Relaxed surfaces of Sr7BaTc4Ti4O24 (P4/mmm)

Miller indices refer to the conventional cell with roughly a = 11.2 Å, c = 3.9 Å. A slab's termination, or an adsorbate's site, needn't be the most stable one. Unless it was free, the lattice is the bulk crystal's, which may come from another functional.

A (110) slab (4 Ba, 96 O, 28 Sr, 16 Tc and 16 Ti atoms), relaxed in r2SCAN with the first 80 atoms held:
160
Lattice="7.8749 0 0 0 15.7751 0 0 0 29.6282" pbc="T T F"
Sr 1.969 3.944 11.844
Sr 5.906 3.944 11.844
O 0 5.905 11.804
O 3.937 5.905 11.804
Sr 1.969 7.888 11.782
Sr 5.906 7.888 11.782
O 0 9.87 11.804
O 3.937 9.87 11.804
Sr 1.969 11.831 11.844
Sr 5.906 11.831 11.844
Sr 1.969 0 11.906
Sr 5.906 0 11.906
O 0 1.982 11.884
O 3.937 1.982 11.884
O 0 13.793 11.884
O 3.937 13.793 11.884
O 0 7.888 13.746
O 3.937 7.888 13.746
O 0 0 13.816
O 3.937 0 13.816
O 1.969 1.947 13.841
O 5.906 1.947 13.841
Ti 0 1.962 13.825
Ti 3.937 1.962 13.825
O 0 3.904 13.805
O 3.937 3.904 13.805
Tc 0 5.889 13.789
O 1.969 5.864 13.764
Tc 3.937 5.889 13.789
O 5.906 5.864 13.764
Tc 0 9.886 13.789
O 1.969 9.911 13.764
Tc 3.937 9.886 13.789
O 5.906 9.911 13.764
O 0 11.872 13.805
O 3.937 11.872 13.805
Ti 0 13.813 13.825
O 1.969 13.828 13.841
Ti 3.937 13.813 13.825
O 5.906 13.828 13.841
Sr 1.969 0 15.788
Sr 5.906 0 15.788
O 0 1.971 15.788
O 3.937 1.971 15.788
Sr 1.969 3.882 15.788
Sr 5.906 3.882 15.788
O 0 5.846 15.788
O 3.937 5.846 15.788
Ba 1.969 7.888 15.788
Ba 5.906 7.888 15.788
O 0 9.929 15.788
O 3.937 9.929 15.788
Sr 1.969 11.893 15.788
Sr 5.906 11.893 15.788
O 0 13.804 15.788
O 3.937 13.804 15.788
O 1.969 1.947 17.734
O 5.906 1.947 17.734
Ti 0 1.962 17.75
Ti 3.937 1.962 17.75
Ti 0 13.813 17.75
O 1.969 13.828 17.734
Ti 3.937 13.813 17.75
O 5.906 13.828 17.734
O 0 0 17.759
O 3.937 0 17.759
O 0 3.904 17.77
O 3.937 3.904 17.77
Tc 0 5.889 17.786
O 1.969 5.864 17.811
Tc 3.937 5.889 17.786
O 5.906 5.864 17.811
O 0 7.888 17.829
O 3.937 7.888 17.829
Tc 0 9.886 17.786
O 1.969 9.911 17.811
Tc 3.937 9.886 17.786
O 5.906 9.911 17.811
O 0 11.872 17.77
O 3.937 11.872 17.77
O 0 2.079 7.833
O 3.937 2.079 7.833
O 0 13.696 7.833
O 3.937 13.696 7.833
Ba 1.969 0 7.898
Ba 5.906 0 7.898
O 0 5.933 7.909
O 3.937 5.933 7.909
O 0 9.842 7.909
O 3.937 9.842 7.909
Sr 1.969 3.973 8.11
Sr 5.906 3.973 8.11
Sr 1.969 7.888 8.117
Sr 5.906 7.888 8.117
Sr 1.969 11.802 8.11
Sr 5.906 11.802 8.11
O 0 0 9.826
O 3.937 0 9.826
Tc 0 1.989 9.84
Tc 3.937 1.989 9.84
Ti 0 5.925 9.812
O 1.969 5.942 9.844
Ti 3.937 5.925 9.812
O 5.906 5.942 9.844
Ti 0 9.85 9.812
O 1.969 9.833 9.844
Ti 3.937 9.85 9.812
O 5.906 9.833 9.844
Tc 0 13.786 9.84
Tc 3.937 13.786 9.84
O 1.969 2.009 9.861
O 5.906 2.009 9.861
O 0 3.976 9.867
O 3.937 3.976 9.867
O 0 7.888 9.864
O 3.937 7.888 9.864
O 0 11.799 9.867
O 3.937 11.799 9.867
O 1.969 13.766 9.861
O 5.906 13.766 9.861
O 0 1.97 19.718
O 3.937 1.97 19.718
O 0 13.805 19.718
O 3.937 13.805 19.718
Sr 1.969 0 19.797
Sr 5.906 0 19.797
O 0 5.892 19.767
O 3.937 5.892 19.767
O 0 9.884 19.767
O 3.937 9.884 19.767
Sr 1.969 3.94 19.867
Sr 5.906 3.94 19.867
Sr 1.969 7.888 19.919
Sr 5.906 7.888 19.919
Sr 1.969 11.835 19.867
Sr 5.906 11.835 19.867
O 0 0 21.649
O 3.937 0 21.649
Tc 0 1.974 21.618
Tc 3.937 1.974 21.618
Ti 0 5.916 21.587
Ti 3.937 5.916 21.587
O 0 7.888 21.639
O 3.937 7.888 21.639
Ti 0 9.859 21.587
Ti 3.937 9.859 21.587
Tc 0 13.802 21.618
Tc 3.937 13.802 21.618
O 1.969 1.98 21.655
O 5.906 1.98 21.655
O 0 3.969 21.658
O 3.937 3.969 21.658
O 1.969 5.927 21.677
O 5.906 5.927 21.677
O 1.969 9.848 21.677
O 5.906 9.848 21.677
O 0 11.807 21.658
O 3.937 11.807 21.658
O 1.969 13.796 21.655
O 5.906 13.796 21.655

A (110) slab (4 Ba, 96 O, 28 Sr, 16 Tc and 16 Ti atoms), relaxed in r2SCAN:
160
Lattice="7.8749 0 0 0 15.7751 0 0 0 31.5751" pbc="T T F"
O 0.185 6.124 7.969
O 3.752 6.124 7.969
O 0.185 9.651 7.969
O 3.752 9.651 7.969
Sr 5.906 7.888 8.086
Sr 1.969 4.269 8.163
Sr 1.969 7.888 8.224
Sr 1.969 11.507 8.163
O 1.969 2.056 9.459
O 1.969 13.719 9.459
O 0.001 0 9.85
O 3.937 0 9.85
O 0.045 3.966 9.757
O 3.893 3.966 9.756
Ti 3.986 5.932 9.766
Ti 7.826 5.931 9.766
Ti 3.986 9.844 9.766
Ti 7.826 9.844 9.766
O 0.044 11.81 9.756
O 3.893 11.809 9.757
Tc 0 1.974 9.905
Tc 3.938 1.974 9.905
O 5.906 6.035 9.859
O 5.906 9.74 9.859
Tc 0 13.801 9.905
Tc 3.938 13.802 9.905
O 5.906 2.024 9.964
O 1.969 5.923 10.032
O 0.01 7.888 10.036
O 3.928 7.888 10.036
O 1.969 9.852 10.032
O 5.906 13.751 9.964
Sr 5.906 4.036 11.741
Sr 5.906 11.739 11.741
Ba 1.969 0 11.829
Ba 5.906 0 11.812
O 0.209 2.125 11.78
O 3.729 2.125 11.78
Sr 1.969 7.888 11.824
Sr 5.906 7.888 11.831
O 0.208 13.65 11.78
O 3.729 13.65 11.78
Sr 1.968 4.115 11.872
O 4.049 5.818 11.904
O 7.764 5.819 11.904
O 4.049 9.957 11.904
O 7.764 9.957 11.904
Sr 1.969 11.66 11.872
O 5.906 2.168 13.637
O 5.906 13.607 13.637
O 1.969 6.049 13.712
O 1.968 9.727 13.712
O 4.052 0 13.768
O 7.76 0 13.768
Ti 3.944 5.921 13.768
Ti 7.866 5.921 13.768
O 4.05 7.888 13.788
O 7.762 7.888 13.788
Ti 3.947 9.854 13.768
Ti 7.868 9.854 13.768
Tc 0 1.998 13.851
Tc 3.937 1.998 13.851
O 0.129 3.974 13.911
O 3.808 3.974 13.911
O 0.129 11.801 13.911
O 3.808 11.801 13.911
Tc 0 13.777 13.851
Tc 3.937 13.777 13.851
O 1.969 1.88 13.987
O 5.907 5.828 13.967
O 5.906 9.947 13.967
O 1.969 13.896 13.987
Sr 1.969 7.888 15.674
Sr 5.906 7.888 15.701
O 4.092 1.917 15.776
O 7.721 1.917 15.776
Sr 5.906 3.927 15.766
Sr 1.969 3.961 15.809
O 0.154 5.971 15.799
O 3.784 5.971 15.799
O 0.154 9.804 15.799
O 3.783 9.804 15.799
Sr 1.969 11.814 15.809
Sr 5.906 11.848 15.766
O 4.091 13.858 15.776
O 7.721 13.858 15.776
Sr 1.969 0 15.875
Sr 5.906 0 15.901
O 1.969 2.059 17.608
O 5.906 6.008 17.588
O 5.906 9.767 17.588
O 1.968 13.716 17.608
O 4.067 3.914 17.664
O 7.746 3.914 17.664
Tc 0 5.889 17.724
Tc 3.938 5.889 17.724
Tc 0 9.886 17.724
Tc 3.938 9.886 17.724
O 4.066 11.862 17.664
O 7.746 11.862 17.664
O 0.113 0 17.787
O 3.824 0 17.787
Ti 0.007 1.966 17.807
Ti 3.928 1.966 17.808
O 0.115 7.888 17.807
O 3.823 7.888 17.807
Ti 0.009 13.809 17.808
Ti 3.93 13.809 17.807
O 5.907 1.839 17.863
O 1.969 5.72 17.938
O 1.969 10.055 17.938
O 5.906 13.936 17.863
Sr 1.969 0 19.744
O 0.111 2.069 19.671
O 3.826 2.069 19.671
Sr 5.906 3.772 19.704
Ba 5.906 7.888 19.747
Sr 5.906 12.003 19.704
O 0.111 13.706 19.671
O 3.826 13.706 19.671
Sr 5.906 0 19.752
Sr 1.968 3.852 19.834
O 4.146 5.763 19.795
O 7.667 5.763 19.795
Ba 1.969 7.888 19.763
O 4.146 10.012 19.795
O 7.666 10.013 19.795
Sr 1.969 11.923 19.834
O 3.947 0 21.539
O 7.865 0 21.539
O 5.906 1.965 21.543
O 5.906 13.81 21.543
O 1.969 5.864 21.611
O 1.969 9.911 21.611
O 1.969 1.852 21.716
Tc 0 5.914 21.67
Tc 3.937 5.914 21.67
O -0.001 7.888 21.725
O 3.938 7.887 21.725
Tc 0 9.861 21.67
Tc 3.937 9.861 21.67
O 1.969 13.923 21.716
Ti 0.049 1.956 21.809
Ti 3.889 1.956 21.809
O 3.982 3.922 21.818
O 7.83 3.922 21.819
O 3.982 11.853 21.819
O 7.83 11.853 21.818
Ti 0.049 13.819 21.809
Ti 3.889 13.819 21.809
O 5.906 5.831 22.116
O 5.906 9.944 22.116
Sr 5.906 0 23.351
Sr 5.906 3.619 23.412
Sr 5.906 12.156 23.412
Sr 1.969 0 23.49
O 4.123 1.763 23.606
O 7.689 1.763 23.607
O 4.123 14.012 23.607
O 7.69 14.012 23.606

A (111) slab (4 Ba, 96 O, 28 Sr, 16 Tc and 16 Ti atoms, net moment 2 μB), relaxed in r2SCAN with the first 72 atoms held:
160
Lattice="11.8292 0 0 1.3106 11.7564 0 0 0 29.8916" pbc="T T F"
O 3.293 0.334 12.315
Tc 9.208 0.337 12.316
O 7.873 1.806 12.308
O 0.697 3.236 12.315
Ti 6.566 3.241 12.299
O 5.263 4.709 12.303
O 9.863 6.11 12.281
Ti 3.949 6.166 12.299
O 2.668 7.625 12.308
Tc 1.355 9.114 12.316
O 7.165 9.126 12.281
O 11.88 10.629 12.335
Sr 5.882 0.054 13.184
O 10.543 1.509 13.202
Sr 3.293 2.947 13.184
O 7.873 4.384 13.166
Sr 0.705 5.84 13.184
O 5.23 7.339 13.166
Ba 9.863 8.825 13.184
O 2.668 10.311 13.202
O 7.847 7.021 14.034
O 1.324 1.184 14.065
O 5.89 2.657 14.054
Ti 11.85 2.652 14.069
O 10.543 4.087 14.06
O 3.293 5.559 14.054
Tc 9.208 5.556 14.053
Tc 6.542 8.536 14.053
O 12.562 8.524 14.088
O 5.23 10.025 14.06
Ti 3.949 11.484 14.069
O 9.863 11.54 14.088
O 3.953 0.891 14.946
Sr 8.553 2.36 14.946
O 1.324 3.83 14.946
Sr 5.882 5.262 14.918
O 10.569 6.717 14.946
Sr 3.293 8.239 14.946
O 7.847 9.76 14.946
Sr 12.534 11.215 14.973
O 6.563 0.634 15.831
Ti 5.255 2.069 15.822
O 11.216 2.063 15.838
O 3.953 3.536 15.826
O 8.553 4.937 15.803
Ti 2.638 4.993 15.822
O 1.357 6.452 15.831
Tc 11.874 7.941 15.839
O 5.854 7.953 15.803
O 3.293 10.918 15.838
Tc 9.208 10.921 15.839
O 10.569 9.456 15.857
O 9.232 0.336 16.725
Sr 1.983 1.774 16.707
O 6.563 3.212 16.689
Sr 11.224 4.667 16.707
O 3.919 6.166 16.689
Ba 8.553 7.652 16.707
O 1.357 9.138 16.725
Sr 5.882 10.638 16.707
O 0.013 0.012 17.588
O 4.579 1.485 17.577
Ti 10.54 1.479 17.592
O 9.232 2.914 17.583
O 1.983 4.386 17.577
Tc 7.897 4.384 17.576
O 6.536 5.848 17.557
Tc 5.232 7.363 17.576
O 11.251 7.351 17.611
O 3.919 8.852 17.583
Ti 2.638 10.311 17.592
O 8.553 10.367 17.611
O 4.182 6.448 7.909
O 6.86 3.384 7.987
Sr 2.238 2.114 8.052
Sr 6.104 10.62 8.158
O 4.627 1.638 8.83
O 4.069 9.019 8.841
O 8.487 10.662 8.813
O 2.349 4.362 8.935
Ti 7.889 4.399 8.925
Ti 5.332 7.257 8.921
O 11.482 7.408 8.924
O 9.31 2.939 9.014
O 6.7 5.938 8.97
O 4.08 11.72 8.96
O 0.111 0.191 9.12
O 12.029 2.914 9.092
Tc 2.781 10.41 9.09
Tc 10.734 1.707 9.159
Sr 4.796 4.2 9.427
Sr 2.145 6.871 9.367
Ba 11.034 9.974 9.399
O 6.598 8.666 9.517
Sr 7.182 1.338 9.584
O 9.361 5.604 9.731
O 9.673 0.781 10.386
Tc 10.637 6.785 10.389
O 1.808 9.472 10.382
Ti 4.021 1.036 10.474
O 2.496 2.215 10.543
Ti 1.461 3.968 10.488
O 9.277 8.302 10.484
Tc 7.921 9.776 10.468
O 6.443 11.207 10.534
O 7.276 3.866 10.59
O 11.987 5.302 10.573
O 4.622 6.808 10.56
O 5.258 2.104 11.398
Sr 7.364 6.539 11.398
Sr 9.897 3.69 11.52
O 2.698 4.972 11.478
Sr 4.709 9.371 11.515
O 9.152 10.952 11.487
Sr 0.754 0.674 11.646
O 11.815 7.863 11.556
Sr 7.174 1.191 18.32
Sr 4.459 4.121 18.337
Sr 11.113 9.899 18.314
O 11.847 2.601 18.397
Sr 1.914 6.908 18.44
O 9.259 5.491 18.457
O 6.436 8.66 18.524
O 3.969 11.451 18.499
O 2.689 2.352 19.297
O 7.337 3.517 19.334
O 11.814 5.244 19.27
O 4.418 6.704 19.311
O 6.69 11.366 19.338
Ti 3.896 0.881 19.386
Tc 10.442 6.709 19.427
O 9.088 8.169 19.428
Tc 7.866 9.709 19.396
O 1.943 9.848 19.402
Ti 1.234 3.885 19.453
O 10 0.962 19.58
Sr 0.739 0.688 20.065
O 2.593 4.956 20.24
O 11.798 8.068 20.163
O 9.352 10.855 20.181
Sr 4.744 9.45 20.336
O 5.261 2.236 20.382
Sr 9.946 3.652 20.358
Ti 1.215 9.075 20.876
O 0.681 3.002 20.983
Tc 6.452 3.7 21.005
Ti 10.694 11.73 21.027
O 3.339 0.37 21.104
O 9.915 6.009 21.082
Tc 3.943 6.373 21.123
O 2.629 7.966 21.21
O 7.13 9.505 21.193
Ba 7.677 7.032 21.55
O 12.234 10.684 21.531
O 4.932 4.686 21.577
Sr 6.118 0.141 21.68
Sr 3.103 2.944 21.663
O 7.771 4.149 22.018
O 5.094 7.434 22.042
O 8.476 0.936 22.131

A (100) slab (2 Ba, 48 O, 14 Sr, 8 Tc and 8 Ti atoms), relaxed in r2SCAN with the first 32 atoms held:
80
Lattice="7.8749 0 0 -3.9374 11.1547 0 0 0 26.9547" pbc="T T F"
Sr 1.969 0 12.062
Sr 5.906 0 12.062
Ti 0 2.802 12.062
O 1.969 2.824 12.062
Ti 3.937 2.802 12.062
O 5.906 2.824 12.062
Sr -1.969 5.577 12.062
Sr 1.969 5.577 12.062
O -1.969 8.331 12.062
O 1.969 8.331 12.062
Ti 0 8.352 12.062
Ti 3.937 8.352 12.062
O 0 1.415 13.42
O 3.937 1.415 13.42
O 0 9.739 13.42
O 3.937 9.739 13.42
O 0 4.183 13.456
O 3.937 4.183 13.456
O 0 6.971 13.456
O 3.937 6.971 13.456
Tc 0 0 14.812
O 1.969 0 14.778
Tc 3.937 0 14.812
O 5.906 0 14.778
Sr 1.969 2.833 14.807
Sr 5.906 2.833 14.807
O -1.969 5.577 14.815
Ti 0 5.577 14.837
O 1.969 5.577 14.815
Ti 3.937 5.577 14.837
Sr -1.969 8.322 14.807
Sr 1.969 8.322 14.807
O 3.937 9.941 8.05
O 0 9.954 8.058
O 0 7.1 8.236
O 3.937 7.081 8.229
O 0 1.683 8.255
O 3.937 1.682 8.277
Sr -1.982 8.514 8.951
Sr 1.982 8.514 8.951
Tc 0 0.148 9.167
Tc 3.937 0.14 9.168
O 1.984 0.117 9.337
O 5.891 0.117 9.337
O 1.967 5.369 9.288
O 5.907 5.369 9.288
Sr 1.961 2.813 9.431
Sr 5.914 2.813 9.431
Ti 0 5.791 9.355
Ti 3.937 5.781 9.357
O 0 3.963 10.577
O 3.937 3.956 10.57
O 0 9.637 10.662
O 3.937 9.64 10.672
O 0 1.229 10.86
O 3.937 1.218 10.853
O 0 6.761 10.893
O 3.937 6.761 10.89
O 0 3.863 15.982
O 3.937 3.949 16.018
O 3.937 1.36 16.319
O 0 1.29 16.362
O 0 9.937 16.421
O 3.937 9.881 16.426
O 0 6.296 16.668
O 3.937 6.397 16.659
Tc 0 8.159 17.235
O -1.971 8.169 17.337
O 1.971 8.169 17.337
Tc 3.937 8.184 17.254
Ba 1.995 0.057 17.572
Ba 5.88 0.057 17.572
Tc 0 2.962 17.634
Tc 3.937 2.988 17.639
O 1.97 2.825 17.679
O 5.905 2.825 17.679
Sr 1.953 5.474 17.917
Sr 5.921 5.474 17.917
O 0 4.298 18.898
O 3.937 4.323 18.907
